Relaxed surfaces of Sc3Hf5N8 (R-3m)

Miller indices refer to the conventional cell with roughly a = 6.4 Å, c = 15.7 Å. A slab's termination, or an adsorbate's site, needn't be the most stable one. Unless it was free, the lattice is the bulk crystal's, which may come from another functional.

A (01-12) slab (15 Hf, 24 N and 9 Sc atoms), relaxed in r2SCAN with the first 16 atoms held:
48
Lattice="6.3794 0 0 0 6.3825 0 0 0 26.3036" pbc="T T F"
Hf 0 0.003 12.021
Sc 3.19 0.003 12.021
N 1.589 1.605 12.03
N 4.791 1.605 12.03
Hf 0 3.194 12.021
Hf 3.19 3.194 12.021
N 1.589 4.784 12.012
N 4.791 4.784 12.012
N 0 0.017 14.277
N 3.19 0.025 14.292
Hf 1.595 1.6 14.277
Hf 4.785 1.6 14.277
N 0 3.175 14.262
N 3.19 3.183 14.277
Sc 1.595 4.792 14.277
Sc 4.785 4.792 14.277
N 1.616 1.574 7.482
N 4.763 1.574 7.482
N 1.612 4.804 7.476
N 4.767 4.804 7.476
Hf 3.19 0.007 7.618
Sc 0 3.188 7.578
Hf 3.19 3.19 7.633
Hf 0 6.379 7.634
N 3.19 6.37 9.715
N 0 0.004 9.753
Sc 1.581 1.61 9.788
Sc 4.798 1.61 9.788
N 0 3.198 9.761
N 3.19 3.189 9.752
Hf 1.58 4.773 9.777
Hf 4.799 4.773 9.777
Hf 0 0.046 16.517
Hf 3.19 0.038 16.512
N 1.592 1.604 16.548
N 4.787 1.604 16.548
Sc 0 3.173 16.507
Hf 3.19 3.157 16.517
N 1.6 4.798 16.582
N 4.78 4.798 16.582
Sc 1.593 1.607 18.725
Sc 4.787 1.607 18.725
Hf 1.589 4.79 18.685
Hf 4.79 4.79 18.685
N 0 3.25 18.809
N 3.19 3.243 18.804
N 0 6.347 18.803
N 3.19 6.347 18.791
